Relaxed structures from a DFT study of atomic F adsorbed on hydroxylated monoclinic ZrO2(-111), with 2.3 terminal OH, 2.3 bridging OH and 2.3 H2O per nm²

They can include metastable forms and reference structures, such as a clean host or a free molecule. Learned potentials proposed many of the starting structures, and made any amorphous part.

A slab (FH24O84Zr36, net moment 1 μB), relaxed in r2SCAN+rVV10 with the first 54 atoms held:
145
Lattice="11.9703 0 0 -4.9808 11.1149 0 0 0 28" pbc="T T F"
H 5.86 0.413 5.001
H 0.212 4.119 5
H 6.529 7.819 5
H 2.756 1.686 5.136
H 9.077 5.382 5.142
H 3.428 9.094 5.138
O 3.111 2.58 5.241
H 2.304 3.185 5.204
O -2.541 6.278 5.242
H 8.622 6.88 5.203
O 3.781 9.988 5.242
H 2.974 10.592 5.203
O 6.649 0.411 5.551
O 0.999 4.117 5.552
O 7.317 7.815 5.551
H 7.423 2.475 5.791
H 1.771 6.178 5.792
H -3.879 9.885 5.791
O 7.936 3.178 6.227
O 2.284 6.881 6.227
O -3.366 10.587 6.227
O 10.723 0.509 6.805
O 5.073 4.215 6.805
O -0.578 7.92 6.805
O 4.259 0.51 6.94
O -1.391 4.214 6.941
O 4.928 7.92 6.941
Zr 3.949 6.026 7.35
Zr -1.702 9.731 7.35
Zr 9.599 2.321 7.351
Zr 3.822 2.596 7.441
Zr -1.828 6.301 7.441
Zr 4.492 10.006 7.441
O 8.315 0.715 7.514
O 2.665 4.42 7.515
O -2.986 8.125 7.513
Zr 6.312 0.16 7.612
O 1.773 2 7.566
Zr 0.662 3.865 7.612
O 8.094 5.705 7.568
Zr 6.982 7.569 7.612
O 2.442 9.41 7.565
Zr 0.514 0.441 7.912
Zr 6.833 4.146 7.912
Zr 1.183 7.851 7.912
O 5.869 2.146 8.228
O 0.219 5.851 8.228
O 6.539 9.556 8.228
O -0.573 2.288 8.497
O 5.747 5.994 8.497
O 0.096 9.698 8.497
O 8.567 3.174 8.825
O 2.917 6.88 8.825
O -2.733 10.584 8.825
O 3.769 2.888 9.491
O -1.874 6.606 9.494
O 4.441 10.297 9.489
O 6.675 0.199 9.869
O 1.028 3.904 9.88
O 7.338 7.604 9.893
O 0.22 0.337 10.044
O 0.89 7.74 10.05
O 6.536 4.045 10.051
Zr 5.529 2.034 10.384
Zr -0.137 5.747 10.39
Zr 6.188 9.455 10.402
O 4.247 0.452 10.642
O -1.404 4.163 10.628
Zr -0.26 2.348 10.656
Zr 6.05 6.05 10.716
O 4.923 7.863 10.682
Zr 0.413 9.751 10.651
O 9.741 1.747 10.842
Zr 8.584 3.57 10.844
O 4.072 5.431 10.841
Zr 2.953 7.266 10.848
Zr -2.711 10.96 10.842
O -1.557 9.133 10.853
Zr 8.475 0.163 11.062
Zr 2.821 3.837 11.07
Zr -2.838 7.556 11.077
O 1.78 1.849 11.449
O 2.465 9.272 11.428
O 8.095 5.577 11.45
O 7.309 2.012 11.593
O 1.662 5.705 11.611
O -3.99 9.411 11.601
O 4.569 2.971 11.971
O -1.091 6.644 12.002
O 5.245 10.434 11.971
O -0.232 2.761 12.691
O 0.424 10.131 12.672
O 5.998 6.298 12.774
O 8.927 3.618 12.995
O 3.297 7.336 13.044
O -2.398 11.002 13
O 8.114 0.082 13.19
O 2.478 3.737 13.236
O -3.177 7.46 13.224
Zr 1.5 1.746 13.588
Zr 7.806 5.453 13.59
Zr 2.18 9.18 13.555
Zr 2.014 5.757 13.784
O 0.894 7.614 13.805
O 0.24 0.195 13.947
Zr 7.687 2.028 13.863
O 6.574 3.844 13.946
O 6.337 8.888 13.928
Zr -3.639 9.428 13.871
O 5.672 1.425 13.953
Zr 4.543 3.197 14.003
Zr -1.128 7.015 14.026
Zr 5.194 10.771 14.016
Zr -1.264 3.586 14.183
O 0.087 5.199 14.152
Zr -0.613 10.951 14.156
Zr 5.055 7.391 14.358
O 9.726 1.711 14.538
O 4.116 5.317 14.472
O -1.572 9.07 14.545
O 3.91 9.236 14.633
O 3.263 1.648 14.687
O -2.356 5.394 14.682
O 6.859 6.421 15.222
O 0.416 2.689 15.256
O 1.052 10.087 15.272
H 1.57 10.787 15.711
H 0.951 3.259 15.82
H 7.322 7.001 15.841
O 7.339 1.704 15.914
O 2.28 5.876 15.857
O -3.937 9.262 15.93
O 5.193 3.241 16.236
O -0.292 7.217 16.231
H 0.021 8.136 16.22
O 5.731 10.443 16.249
H 6.016 2.667 16.279
H 3.031 6.321 16.295
H 0.526 6.683 16.289
F 4.574 7.312 16.31
H 6.66 10.054 16.282
H 5.496 4.141 16.417
H 8.129 1.703 16.464
H -3.158 9.292 16.491
H 5.156 9.732 16.564

A slab (FH24O84Zr36, net moment 1 μB), relaxed in r2SCAN+rVV10 with the first 54 atoms held:
145
Lattice="11.9703 0 0 -4.9808 11.1149 0 0 0 28" pbc="T T F"
H 5.86 0.413 5.001
H 0.212 4.119 5
H 6.529 7.819 5
H 2.756 1.686 5.136
H 9.077 5.382 5.142
H 3.428 9.094 5.138
O 3.111 2.58 5.241
H 2.304 3.185 5.204
O -2.541 6.278 5.242
H 8.622 6.88 5.203
O 3.781 9.988 5.242
H 2.974 10.592 5.203
O 6.649 0.411 5.551
O 0.999 4.117 5.552
O 7.317 7.815 5.551
H 7.423 2.475 5.791
H 1.771 6.178 5.792
H -3.879 9.885 5.791
O 7.936 3.178 6.227
O 2.284 6.881 6.227
O -3.366 10.587 6.227
O 10.723 0.509 6.805
O 5.073 4.215 6.805
O -0.578 7.92 6.805
O 4.259 0.51 6.94
O -1.391 4.214 6.941
O 4.928 7.92 6.941
Zr 3.949 6.026 7.35
Zr -1.702 9.731 7.35
Zr 9.599 2.321 7.351
Zr 3.822 2.596 7.441
Zr -1.828 6.301 7.441
Zr 4.492 10.006 7.441
O 8.315 0.715 7.514
O 2.665 4.42 7.515
O -2.986 8.125 7.513
Zr 6.312 0.16 7.612
O 1.773 2 7.566
Zr 0.662 3.865 7.612
O 8.094 5.705 7.568
Zr 6.982 7.569 7.612
O 2.442 9.41 7.565
Zr 0.514 0.441 7.912
Zr 6.833 4.146 7.912
Zr 1.183 7.851 7.912
O 5.869 2.146 8.228
O 0.219 5.851 8.228
O 6.539 9.556 8.228
O -0.573 2.288 8.497
O 5.747 5.994 8.497
O 0.096 9.698 8.497
O 8.567 3.174 8.825
O 2.917 6.88 8.825
O -2.733 10.584 8.825
O 3.776 2.903 9.486
O -1.868 6.619 9.494
O 4.447 10.316 9.485
O 6.679 0.199 9.87
O 1.03 3.912 9.875
O 7.342 7.61 9.892
O 0.217 0.337 10.045
O 6.537 4.05 10.054
O 0.891 7.744 10.052
Zr 5.531 2.036 10.383
Zr -0.135 5.748 10.387
Zr 6.189 9.458 10.397
O 4.247 0.452 10.619
O -1.411 4.164 10.594
O 4.918 7.862 10.641
Zr -0.259 2.352 10.655
Zr 6.053 6.063 10.723
Zr 0.413 9.756 10.659
Zr 8.583 3.575 10.84
Zr 2.955 7.274 10.85
Zr -2.709 10.968 10.837
O 9.751 1.743 10.879
O 4.084 5.437 10.875
O -1.553 9.135 10.868
Zr 8.473 0.158 11.064
Zr 2.822 3.842 11.063
Zr -2.838 7.559 11.079
O 1.789 1.86 11.427
O 8.096 5.584 11.441
O 2.463 9.277 11.431
O 7.311 2.013 11.591
O 1.666 5.712 11.61
O -3.988 9.413 11.601
O 4.557 2.948 11.968
O -1.096 6.625 12.007
O 5.207 10.36 11.975
O -0.194 2.854 12.667
O 0.442 10.163 12.683
O 6.045 6.41 12.78
O 8.933 3.646 12.986
O -2.356 11.024 12.983
O 3.317 7.362 13.05
O 8.119 0.095 13.206
O 2.479 3.745 13.229
O -3.178 7.481 13.228
Zr 1.512 1.757 13.56
Zr 7.816 5.474 13.58
Zr 2.197 9.188 13.561
O 0.207 0.237 13.664
Zr 2.026 5.766 13.778
O 0.908 7.616 13.785
Zr -3.611 9.477 13.845
Zr 7.686 2.054 13.86
O 6.561 3.865 13.865
O 5.686 1.434 14.001
Zr 4.54 3.211 13.996
Zr -1.116 7.026 14.024
Zr 5.195 10.788 14.009
O 6.386 8.952 14.131
Zr -1.261 3.614 14.156
O 0.108 5.202 14.203
Zr -0.608 10.964 14.175
O 4.112 5.331 14.445
Zr 5.065 7.42 14.398
O 9.733 1.742 14.512
O -1.547 9.048 14.506
O 3.266 1.667 14.678
O -2.357 5.41 14.685
O 3.927 9.247 14.658
O 6.848 6.388 15.225
O 0.358 2.605 15.275
O 1.045 10.049 15.292
H 0.908 3.162 15.839
O -3.644 10.076 15.836
H 1.575 10.696 15.783
O 7.376 1.896 15.928
O 2.319 5.852 15.851
H 7.145 6.579 16.117
H 11.176 0.872 16.161
O 5.19 3.316 16.215
O -0.27 7.254 16.228
H 0.08 8.161 16.19
H 6.881 10.595 16.207
O 5.976 11.043 16.151
H 6.047 2.787 16.271
H 3.074 6.301 16.285
H 0.526 6.691 16.297
F 4.576 7.202 16.326
H 5.431 4.237 16.38
H -2.99 9.724 16.443
H 8.158 1.878 16.487

A slab (FH24O84Zr36, net moment 1 μB), relaxed in r2SCAN+rVV10 with the first 54 atoms held:
145
Lattice="11.9703 0 0 -4.9808 11.1149 0 0 0 28" pbc="T T F"
H 5.86 0.413 5.001
H 0.212 4.119 5
H 6.529 7.819 5
H 2.756 1.686 5.136
H 9.077 5.382 5.142
H 3.428 9.094 5.138
O 3.111 2.58 5.241
H 2.304 3.185 5.204
O -2.541 6.278 5.242
H 8.622 6.88 5.203
O 3.781 9.988 5.242
H 2.974 10.592 5.203
O 6.649 0.411 5.551
O 0.999 4.117 5.552
O 7.317 7.815 5.551
H 7.423 2.475 5.791
H 1.771 6.178 5.792
H -3.879 9.885 5.791
O 7.936 3.178 6.227
O 2.284 6.881 6.227
O -3.366 10.587 6.227
O 10.723 0.509 6.805
O 5.073 4.215 6.805
O -0.578 7.92 6.805
O 4.259 0.51 6.94
O -1.391 4.214 6.941
O 4.928 7.92 6.941
Zr 3.949 6.026 7.35
Zr -1.702 9.731 7.35
Zr 9.599 2.321 7.351
Zr 3.822 2.596 7.441
Zr -1.828 6.301 7.441
Zr 4.492 10.006 7.441
O 8.315 0.715 7.514
O 2.665 4.42 7.515
O -2.986 8.125 7.513
Zr 6.312 0.16 7.612
O 1.773 2 7.566
Zr 0.662 3.865 7.612
O 8.094 5.705 7.568
Zr 6.982 7.569 7.612
O 2.442 9.41 7.565
Zr 0.514 0.441 7.912
Zr 6.833 4.146 7.912
Zr 1.183 7.851 7.912
O 5.869 2.146 8.228
O 0.219 5.851 8.228
O 6.539 9.556 8.228
O -0.573 2.288 8.497
O 5.747 5.994 8.497
O 0.096 9.698 8.497
O 8.567 3.174 8.825
O 2.917 6.88 8.825
O -2.733 10.584 8.825
O 3.777 2.905 9.485
O -1.874 6.609 9.486
O 4.451 10.323 9.494
O 6.672 0.2 9.892
O 1.029 3.904 9.87
O 7.35 7.617 9.876
O 6.537 4.042 10.045
O 0.222 0.334 10.052
O 0.886 7.754 10.054
Zr 5.519 2.048 10.397
Zr -0.119 5.741 10.383
Zr 6.185 9.453 10.387
O 4.248 0.452 10.64
O -1.403 4.157 10.618
O 4.909 7.868 10.594
Zr -0.257 2.346 10.659
Zr 6.061 6.057 10.655
Zr 0.402 9.768 10.722
Zr 8.591 3.558 10.837
Zr 2.933 7.28 10.84
O 9.747 1.725 10.868
O 4.101 5.448 10.879
O -1.566 9.142 10.876
Zr -2.695 10.979 10.85
Zr 8.463 0.149 11.079
Zr 2.823 3.863 11.064
Zr -2.829 7.547 11.064
O 1.793 1.867 11.431
O 8.108 5.565 11.427
O 2.445 9.289 11.441
O 7.312 2.003 11.601
O 1.661 5.718 11.591
O -3.985 9.417 11.609
O 4.537 2.948 11.975
O -1.094 6.652 11.969
O 5.223 10.329 12.006
O -0.227 2.753 12.683
O 6.126 6.558 12.667
O 0.395 10.116 12.781
O 8.945 3.615 12.983
O 3.283 7.351 12.985
O -2.334 11.067 13.05
O 8.122 0.071 13.228
O 2.468 3.799 13.206
O -3.172 7.45 13.229
Zr 1.527 1.779 13.561
Zr 7.832 5.462 13.56
Zr 2.165 9.179 13.581
O 6.527 3.942 13.662
O 0.237 0.207 13.781
Zr 7.689 2.067 13.845
Zr -3.625 9.471 13.778
Zr 2.036 5.758 13.859
O 0.911 7.57 13.863
Zr 4.526 3.378 14.009
O 0.035 5.139 14.001
Zr -1.111 6.916 13.996
Zr 5.203 10.731 14.024
O 5.717 1.542 14.135
Zr -1.278 3.554 14.175
Zr 5.059 7.319 14.156
O 6.427 8.906 14.202
Zr 4.394 0.01 14.398
O -1.539 9.037 14.444
O 9.753 1.638 14.505
O 4.082 5.447 14.511
O 3.257 1.837 14.659
O -2.385 5.372 14.678
O 3.962 9.115 14.685
O 1.194 10.087 15.227
O 0.374 2.638 15.292
O 6.676 6.308 15.275
O 7.659 2.672 15.833
H 0.905 3.283 15.784
H 7.225 6.862 15.843
O 1.727 5.603 15.928
O -3.338 9.568 15.851
H 1.496 10.289 16.114
H 11.38 0.756 16.187
H 6.212 3.192 16.206
O 5.307 3.638 16.151
H 5.528 4.583 16.158
O -0.456 7.026 16.213
O 6.052 10.963 16.226
H 0.4 6.495 16.268
H -2.583 10.013 16.285
H 6.851 10.403 16.293
F -1.075 10.906 16.326
H 8.315 2.329 16.443
H -0.213 7.947 16.376
H 2.51 5.589 16.485

A slab (FH24O84Zr36, net moment 1 μB), relaxed in r2SCAN+rVV10 with the first 54 atoms held:
145
Lattice="11.9703 0 0 -4.9808 11.1149 0 0 0 28" pbc="T T F"
H 5.86 0.413 5.001
H 0.212 4.119 5
H 6.529 7.819 5
H 2.756 1.686 5.136
H 9.077 5.382 5.142
H 3.428 9.094 5.138
O 3.111 2.58 5.241
H 2.304 3.185 5.204
O -2.541 6.278 5.242
H 8.622 6.88 5.203
O 3.781 9.988 5.242
H 2.974 10.592 5.203
O 6.649 0.411 5.551
O 0.999 4.117 5.552
O 7.317 7.815 5.551
H 7.423 2.475 5.791
H 1.771 6.178 5.792
H -3.879 9.885 5.791
O 7.936 3.178 6.227
O 2.284 6.881 6.227
O -3.366 10.587 6.227
O 10.723 0.509 6.805
O 5.073 4.215 6.805
O -0.578 7.92 6.805
O 4.259 0.51 6.94
O -1.391 4.214 6.941
O 4.928 7.92 6.941
Zr 3.949 6.026 7.35
Zr -1.702 9.731 7.35
Zr 9.599 2.321 7.351
Zr 3.822 2.596 7.441
Zr -1.828 6.301 7.441
Zr 4.492 10.006 7.441
O 8.315 0.715 7.514
O 2.665 4.42 7.515
O -2.986 8.125 7.513
Zr 6.312 0.16 7.612
O 1.773 2 7.566
Zr 0.662 3.865 7.612
O 8.094 5.705 7.568
Zr 6.982 7.569 7.612
O 2.442 9.41 7.565
Zr 0.514 0.441 7.912
Zr 6.833 4.146 7.912
Zr 1.183 7.851 7.912
O 5.869 2.146 8.228
O 0.219 5.851 8.228
O 6.539 9.556 8.228
O -0.573 2.288 8.497
O 5.747 5.994 8.497
O 0.096 9.698 8.497
O 8.567 3.174 8.825
O 2.917 6.88 8.825
O -2.733 10.584 8.825
O 3.763 2.884 9.494
O -1.886 6.585 9.5
O 4.438 10.287 9.485
O 6.67 0.197 9.867
O 1.024 3.91 9.89
O 7.337 7.593 9.883
O 0.224 0.335 10.045
O 6.539 4.047 10.042
O 0.885 7.734 10.051
Zr 5.518 2.034 10.377
Zr -0.127 5.747 10.408
Zr 6.187 9.449 10.395
O 4.255 0.447 10.67
Zr -0.258 2.342 10.656
O -1.404 4.169 10.662
Zr 6.036 6.043 10.677
O 4.928 7.858 10.688
Zr 0.413 9.746 10.657
O 9.733 1.747 10.828
Zr 8.583 3.57 10.847
O 4.072 5.43 10.814
O -1.569 9.132 10.829
Zr -2.71 10.959 10.848
Zr 2.934 7.257 10.858
Zr 8.469 0.157 11.052
Zr 2.809 3.854 11.1
Zr -2.839 7.554 11.076
O 2.456 9.273 11.432
O 1.794 1.851 11.452
O 8.047 5.578 11.494
O 7.31 2.014 11.588
O 1.666 5.707 11.648
O -3.994 9.398 11.603
O 4.581 2.993 11.958
O -1.093 6.702 11.992
O 5.253 10.438 11.954
O -0.246 2.693 12.679
O 0.409 10.046 12.692
O 5.937 6.292 12.785
O 8.925 3.616 12.994
O 3.285 7.351 12.995
O -2.383 10.98 12.997
O 8.116 0.065 13.177
O -3.208 7.439 13.239
O 2.49 3.734 13.258
Zr 1.507 1.748 13.591
Zr 7.791 5.443 13.63
Zr 2.186 9.166 13.588
O 0.264 0.18 13.912
O 5.678 1.398 13.891
Zr 7.697 2.01 13.853
O 0.039 5.181 13.948
Zr 2.041 5.774 13.948
O 6.32 8.875 13.937
Zr -3.642 9.415 13.864
Zr 4.55 3.154 13.98
O 6.606 3.826 13.978
Zr -1.136 6.991 14.024
O 0.921 7.584 13.956
Zr 5.2 10.767 13.989
Zr -1.251 3.584 14.153
Zr -0.606 10.921 14.169
O 4.326 5.283 14.274
Zr 4.975 7.382 14.312
O 9.721 1.694 14.543
O -1.582 9.045 14.565
O 3.951 9.257 14.65
O 3.28 1.616 14.694
O -2.383 5.389 14.698
O 0.4 2.702 15.247
O 6.717 6.459 15.301
O 1.087 10.124 15.267
F 3.274 6.976 15.556
H 0.947 3.423 15.652
H 7.249 7.141 15.749
H 1.596 10.847 15.682
O 7.3 1.652 15.898
O 1.725 4.974 15.868
O -3.981 9.168 15.922
O 5.21 3.267 16.226
O 5.904 10.78 16.217
H 11.262 0.552 16.305
H 5.992 2.634 16.268
H 5.615 4.142 16.305
H 0.317 6.177 16.285
O -0.374 6.883 16.262
H 6.693 10.162 16.268
H 0.117 7.708 16.381
H 8.074 1.632 16.468
H 2.433 5.167 16.492
H -3.191 9.162 16.47

A slab (H24O84Zr36), relaxed in r2SCAN+rVV10 with the first 54 atoms held:
144
Lattice="11.9703 0 0 -4.9808 11.1149 0 0 0 28" pbc="T T F"
H 5.86 0.413 5.001
H 0.212 4.119 5
H 6.529 7.819 5
H 2.756 1.686 5.136
H 9.077 5.382 5.142
H 3.428 9.094 5.138
O 3.111 2.58 5.241
H 2.304 3.185 5.204
O -2.541 6.278 5.242
H 8.622 6.88 5.203
O 3.781 9.988 5.242
H 2.974 10.592 5.203
O 6.649 0.411 5.551
O 0.999 4.117 5.552
O 7.317 7.815 5.551
H 7.423 2.475 5.791
H 1.771 6.178 5.792
H -3.879 9.885 5.791
O 7.936 3.178 6.227
O 2.284 6.881 6.227
O -3.366 10.587 6.227
O 10.723 0.509 6.805
O 5.073 4.215 6.805
O -0.578 7.92 6.805
O 4.259 0.51 6.94
O -1.391 4.214 6.941
O 4.928 7.92 6.941
Zr 3.949 6.026 7.35
Zr -1.702 9.731 7.35
Zr 9.599 2.321 7.351
Zr 3.822 2.596 7.441
Zr -1.828 6.301 7.441
Zr 4.492 10.006 7.441
O 8.315 0.715 7.514
O 2.665 4.42 7.515
O -2.986 8.125 7.513
Zr 6.312 0.16 7.612
O 1.773 2 7.566
Zr 0.662 3.865 7.612
O 8.094 5.705 7.568
Zr 6.982 7.569 7.612
O 2.442 9.41 7.565
Zr 0.514 0.441 7.912
Zr 6.833 4.146 7.912
Zr 1.183 7.851 7.912
O 5.869 2.146 8.228
O 0.219 5.851 8.228
O 6.539 9.556 8.228
O -0.573 2.288 8.497
O 5.747 5.994 8.497
O 0.096 9.698 8.497
O 8.567 3.174 8.825
O 2.917 6.88 8.825
O -2.733 10.584 8.825
O 3.769 2.889 9.495
O -1.879 6.598 9.493
O 4.44 10.3 9.497
O 6.673 0.198 9.88
O 1.024 3.902 9.88
O 7.342 7.609 9.879
O 0.222 0.334 10.048
O 6.54 4.037 10.047
O 0.891 7.744 10.047
Zr 5.516 2.041 10.401
Zr -0.134 5.748 10.401
Zr 6.185 9.453 10.404
O 4.249 0.458 10.668
Zr -0.256 2.343 10.662
O -1.399 4.162 10.665
Zr 6.065 6.046 10.657
O 4.92 7.868 10.669
Zr 0.413 9.754 10.661
O 9.735 1.735 10.833
Zr 8.59 3.555 10.846
O 4.084 5.44 10.834
Zr 2.938 7.261 10.844
O -1.566 9.147 10.838
Zr -2.713 10.968 10.847
Zr 8.472 0.148 11.081
Zr 2.82 3.852 11.079
Zr -2.83 7.559 11.076
O 8.11 5.563 11.445
O 1.785 1.857 11.458
O 2.456 9.268 11.451
O 7.31 1.995 11.613
O 1.66 5.704 11.611
O -3.991 9.409 11.614
O 4.572 3.006 11.985
O -1.08 6.715 11.982
O 5.244 10.426 11.992
O -0.262 2.675 12.695
O 6.066 6.375 12.686
O 0.414 10.099 12.693
O 8.909 3.611 13.001
O 3.258 7.317 13.003
O -2.408 11.015 13.01
O 8.114 0.035 13.24
O 2.464 3.746 13.236
O -3.185 7.447 13.234
Zr 1.491 1.752 13.609
Zr 7.822 5.449 13.588
Zr 2.17 9.162 13.594
Zr 7.67 2.021 13.862
O 6.568 3.888 13.95
O 0.007 5.179 13.937
Zr 2.017 5.728 13.862
O 0.916 7.599 13.948
O 6.327 8.863 13.91
Zr -3.637 9.425 13.866
O 0.243 0.176 14.018
O 5.66 1.464 13.953
Zr 4.513 3.298 14.031
Zr -1.139 7.003 14.03
Zr 5.196 10.724 14.041
Zr 5.049 7.277 14.145
Zr -1.27 3.576 14.171
Zr -0.609 10.987 14.16
O 9.711 1.676 14.536
O 4.065 5.379 14.551
O -1.59 9.087 14.557
O 3.263 1.688 14.69
O -2.388 5.389 14.695
O 3.925 9.093 14.718
O 0.428 2.778 15.249
O 6.719 6.44 15.267
O 1.069 10.147 15.275
H 0.933 3.495 15.675
H 7.24 7.159 15.676
H 1.575 10.874 15.684
O 7.327 1.718 15.923
O 1.664 5.436 15.92
O -4.001 9.066 15.919
O 5.22 3.294 16.246
O -0.44 7.003 16.246
H 6.017 2.681 16.278
H 5.589 4.182 16.347
H 0.36 6.394 16.281
H -0.077 7.895 16.348
H 6.671 9.958 16.274
O 5.789 10.455 16.269
H 8.126 1.731 16.46
H 2.454 5.412 16.468
H -3.217 9.082 16.476
H 5.148 9.85 16.659
